Relaxed point defects in Zn2Se2NH3 (Pmn21)

Each is one defect in a periodic cell, named by the atoms that it adds and removes. Nearby atoms may have rearranged, and its site needn't be the most stable one. Unless it was free, the lattice is the bulk crystal's, which may come from another functional.

As in place of one Se atom (AsH24N8Se15Zn16, charge -1), relaxed in r2SCAN+rVV10:
64
Lattice="-8.0028 0 5.4874 8.0028 0 5.4874 0 11.1219 0" pbc="T T T"
Zn 0 1.083 0.098
Zn 0.003 8.197 0.218
H -1.197 4.234 0.857
H 1.194 4.233 0.855
Se -2.012 0.965 1.491
Se 2.012 0.967 1.49
N -2 4.391 1.478
N 1.997 4.39 1.477
Se -2.014 7.918 1.542
Se 2.019 7.913 1.54
H -2 5.389 1.729
H 1.998 5.387 1.728
Zn 1.982 2.921 2.949
Zn -1.913 10.014 2.872
Zn 1.918 10.011 2.87
Zn -1.987 2.92 2.95
H -4.764 6.904 3.594
H -3.152 6.901 3.594
H -0.807 6.879 3.641
H 0.799 6.865 3.638
H 3.148 6.909 3.596
H 4.76 6.902 3.592
N -3.958 6.744 4.212
N 3.955 6.746 4.212
As 0.004 10.139 4.242
Se -3.999 10.153 4.222
Se 3.998 10.155 4.223
Se -3.985 3.199 4.322
Se -0.003 3.206 4.323
Se 3.986 3.2 4.32
N -0.005 6.696 4.254
H -3.96 5.749 4.47
H -0.012 5.693 4.48
H 3.952 5.752 4.47
Zn 0.002 1.014 5.504
Zn -3.996 1.066 5.569
Zn 3.997 1.068 5.572
Zn -3.971 8.203 5.694
Zn 3.98 8.204 5.695
Zn 0.004 8.259 5.676
H -5.198 4.228 6.352
H -2.803 4.235 6.362
H -1.192 4.233 6.372
H 1.19 4.234 6.37
H 2.8 4.235 6.364
H 5.195 4.23 6.352
Se -1.998 0.983 6.993
Se 1.999 0.983 6.992
N -2.001 4.393 6.984
N 1.997 4.393 6.985
Se -1.999 7.913 7.091
Se 2.002 7.917 7.088
H -2.002 5.39 7.239
H 1.999 5.39 7.239
Zn -2.005 10.042 8.311
Zn 2.004 10.043 8.311
Zn -2.011 2.922 8.454
Zn 2.01 2.922 8.454
H -0.809 6.899 9.089
H 0.805 6.895 9.088
N -0.002 6.74 9.705
Se 0.001 10.162 9.724
Se -0.002 3.199 9.806
H -0.004 5.747 9.966

As in place of one Se atom (AsH24N8Se15Zn16, charge +1), loosely relaxed in r2SCAN+rVV10:
64
Lattice="-8.0028 0 5.4874 8.0028 0 5.4874 0 11.1219 0" pbc="T T T"
Zn -0.144 1.107 0.115
Zn -0.098 8.208 0.239
H -1.113 4.352 0.867
N -1.957 4.452 1.442
H 2.196 5.626 1.553
Se -2.094 7.925 1.597
Se 1.901 8.028 1.6
H -1.98 5.42 1.79
Se 1.495 1.215 1.99
Zn -1.979 2.89 2.764
Zn -2.104 10.003 2.849
Zn 1.82 10.044 2.943
Zn 2.339 3.418 2.984
H 0.728 6.887 3.599
H 3.087 6.898 3.644
H 4.702 6.897 3.617
H -3.265 6.987 3.644
As 0.22 2.569 3.738
H -0.877 6.765 3.655
H -4.875 6.909 3.674
N -0.039 6.614 4.229
N 3.904 6.75 4.248
Se 3.911 10.135 4.187
Se -3.9 3.236 4.272
N -4.051 6.79 4.277
Se -0.159 9.958 4.333
Se -4.113 10.167 4.302
Se 4.201 3.234 4.385
H 0.049 5.608 4.383
H -3.993 5.796 4.522
H 3.919 5.764 4.531
Zn -3.605 1.123 5.313
Zn 0.044 0.943 5.544
Zn 3.887 1.05 5.488
Zn 3.928 8.207 5.707
Zn -0.064 8.022 5.784
Zn -4.059 8.21 5.781
H -4.971 4.43 6.227
H 1.33 4.108 6.293
H -2.551 4.165 6.256
H -6.587 4.353 6.312
H 5.277 4.354 6.256
H 2.93 4.211 6.413
H -0.945 4.308 6.471
Se 5.819 0.877 6.933
N -5.758 4.612 6.861
Se 1.991 0.932 7.008
Se -1.947 0.975 7.023
N 2.07 4.329 6.961
N -1.836 4.386 6.961
Se -2.072 7.884 7.133
Se 1.953 7.892 7.112
H 1.992 5.325 7.205
H -1.947 5.378 7.217
Zn -2.043 10.009 8.337
Zn 1.912 10.012 8.328
Zn -1.857 2.949 8.457
Zn 2.047 2.879 8.459
H 0.728 6.902 9.139
H -0.888 6.872 9.153
N -0.072 6.743 9.763
Se -0.058 10.182 9.763
Se 0.098 3.201 9.855
H -0.049 5.755 10.041

As in place of one Se atom (AsH24N8Se15Zn16, atomic moments summing to 0.5 μB), relaxed in r2SCAN+rVV10:
64
Lattice="-8.0028 0 5.4874 8.0028 0 5.4874 0 11.1219 0" pbc="T T T"
Zn 0.002 1.089 0.095
Zn -0.003 8.205 0.23
H -1.244 4.28 0.861
N -2.074 4.44 1.443
N 2.087 4.45 1.439
Se -2.012 0.991 1.502
Se 2.008 1.007 1.513
Se -2.005 7.962 1.586
Se 1.998 7.965 1.588
H -2.075 5.434 1.706
H 2.084 5.444 1.697
Zn -1.999 10.066 2.834
Zn 1.992 10.073 2.831
Zn -2.069 3.002 2.93
Zn 2.076 3.027 2.936
H -4.816 6.891 3.624
H -3.204 6.897 3.623
H -0.813 6.881 3.604
H 0.799 6.89 3.596
H 3.184 6.898 3.626
H 4.796 6.886 3.619
As 0.002 2.99 4.137
N -4.009 6.737 4.241
N -0.003 6.721 4.216
N 3.991 6.735 4.24
Se -4.001 10.156 4.249
Se 3.996 10.153 4.247
Se -4.039 3.187 4.318
Se 4.05 3.188 4.32
Se -0.004 10.143 4.253
H -4.007 5.742 4.497
H 0.004 5.722 4.453
H 3.987 5.74 4.496
Zn -4.002 1.083 5.574
Zn -0.001 1.079 5.605
Zn 4 1.078 5.572
Zn -4.001 8.199 5.713
Zn -0.001 8.189 5.705
Zn 3.995 8.197 5.713
H -1.148 4.147 6.341
H 1.18 4.139 6.322
H -2.76 4.173 6.318
H 2.791 4.181 6.335
H -6.74 4.284 6.337
H -5.127 4.293 6.287
H 5.146 4.286 6.283
N -1.959 4.331 6.942
N 1.975 4.331 6.942
Se -2.02 0.931 7.008
Se 2.019 0.932 7.005
Se -1.997 7.91 7.07
Se 1.992 7.91 7.072
H -1.947 5.329 7.185
H 1.949 5.329 7.185
Zn -2.006 10.011 8.329
Zn 2.001 10.015 8.329
Zn -1.969 2.897 8.45
Zn 1.981 2.894 8.449
H -0.817 6.891 9.123
H 0.795 6.886 9.122
N -0.011 6.738 9.741
Se -0.005 10.155 9.737
Se 0.006 3.193 9.818
H -0.013 5.745 10.006

As in place of one Se atom (AsH24N8Se15Zn16, charge +2, atomic moments summing to 0.6 μB), relaxed in r2SCAN+rVV10:
64
Lattice="-8.0028 0 5.4874 8.0028 0 5.4874 0 11.1219 0" pbc="T T T"
Zn -0.046 8.146 0.175
H -1.143 4.141 0.879
Se 2.149 1.067 1.508
N -1.957 4.28 1.49
N 2.071 4.432 1.47
Se -2.091 7.777 1.462
Se 1.946 7.914 1.544
H -2.004 5.281 1.715
H 2.055 5.428 1.722
Se -1.49 0.84 1.995
Zn 2.104 10.042 2.602
Zn -2.327 9.737 2.734
Zn 2.058 3.054 2.979
Zn -1.888 3.05 3.105
H -4.865 6.816 3.621
H -3.251 6.794 3.591
H 3.087 6.783 3.558
H 4.705 6.788 3.58
H -0.876 7.144 3.582
H 0.744 7.204 3.584
As -0.152 10.772 3.677
N -4.049 6.677 4.226
N 3.888 6.658 4.187
N -0.058 6.94 4.169
Se 3.976 10.106 4.184
Se -3.953 3.191 4.335
Se 4.094 3.16 4.338
H -0.019 5.916 4.289
Se -4.092 10.139 4.263
Se 0.122 3.479 4.381
H -4.049 5.693 4.526
H 3.892 5.681 4.504
Zn 3.604 1.051 5.292
Zn -3.871 1.106 5.542
Zn 0.058 1.297 5.483
Zn -7.829 1.073 5.557
Zn 3.909 8.126 5.609
Zn -4.062 8.141 5.658
Zn -0.084 7.865 5.933
H -6.742 4.26 6.35
H -5.126 4.275 6.341
H 5.244 4.068 6.372
H -2.773 4.217 6.385
H -1.161 4.336 6.428
H 1.295 4.335 6.406
H 2.909 4.261 6.426
Se -1.9 0.973 6.937
Se 1.961 0.987 7.01
N -1.992 4.4 7.028
N 2.102 4.434 7.035
Se -2.111 7.974 7.101
Se 1.97 7.991 7.056
H -2.07 5.377 7.332
H 2.139 5.418 7.323
Zn -1.977 10.094 8.292
Zn 1.896 10.064 8.329
Zn -1.932 2.902 8.434
Zn 2.047 2.971 8.47
H -0.859 6.82 9.099
H 0.759 6.832 9.076
N -0.04 6.686 9.701
Se 0.036 3.152 9.835
Se -0.054 10.151 9.769
H -0.028 5.701 9.994

As in place of one Se atom (AsH24N8Se15Zn16, charge +3), loosely relaxed in r2SCAN+rVV10:
64
Lattice="-8.0028 0 5.4874 8.0028 0 5.4874 0 11.1219 0" pbc="T T T"
Zn 0.001 8.218 0.269
H -1.979 5.62 1.617
Se -2.004 7.938 1.603
Se 1.985 7.963 1.635
H 2.125 5.536 1.71
Se -1.853 0.927 1.798
Se 1.615 1.06 1.954
Zn 2.72 3.091 2.52
Zn -2.404 3.218 2.525
Zn -2.042 9.827 3.043
Zn 1.97 9.873 3.077
As -0.191 2.056 3.303
H -0.834 6.708 3.72
H 0.777 6.699 3.714
H -4.792 6.915 3.685
H 4.753 6.89 3.672
H -3.179 6.996 3.663
H 3.138 6.972 3.66
Se -3.976 3.253 4.284
N -0.027 6.474 4.311
N -3.968 6.795 4.29
N 3.932 6.771 4.28
Se -4.111 10.131 4.302
Se 4.062 10.133 4.309
Se 4.112 3.228 4.367
H -0.034 5.462 4.443
Se -0.045 9.774 4.405
H -3.908 5.802 4.533
H 3.877 5.78 4.532
Zn -3.558 1.097 5.233
Zn 3.667 1.082 5.363
Zn -0.077 0.76 5.509
Zn 7.945 1.092 5.483
Zn -4.006 8.177 5.808
Zn 3.982 8.158 5.79
Zn -0.012 7.864 5.882
H -5.123 4.616 6.046
H 5.226 4.669 6.007
H 6.821 4.443 6.217
H -2.626 4.234 6.306
H -6.693 4.348 6.353
H 2.765 4.274 6.356
H -1.031 4.428 6.519
H 1.155 4.385 6.459
N 5.955 4.658 6.728
N -5.804 4.579 6.814
Se -1.988 0.992 7.029
Se 1.892 1.005 6.963
N -1.919 4.442 7.02
N 2.004 4.445 7.021
Se -2.044 7.884 7.184
Se 2.022 7.899 7.175
H -2.058 5.42 7.319
H 2.077 5.426 7.331
Zn -1.972 10.008 8.326
Zn 1.939 10.039 8.283
Zn 1.959 2.944 8.431
Zn -1.867 2.971 8.455
H -0.812 6.902 9.187
H 0.808 6.924 9.17
N 0.007 6.77 9.793
Se -0.003 10.174 9.758
Se 0.058 3.22 9.887
H 0.025 5.785 10.075
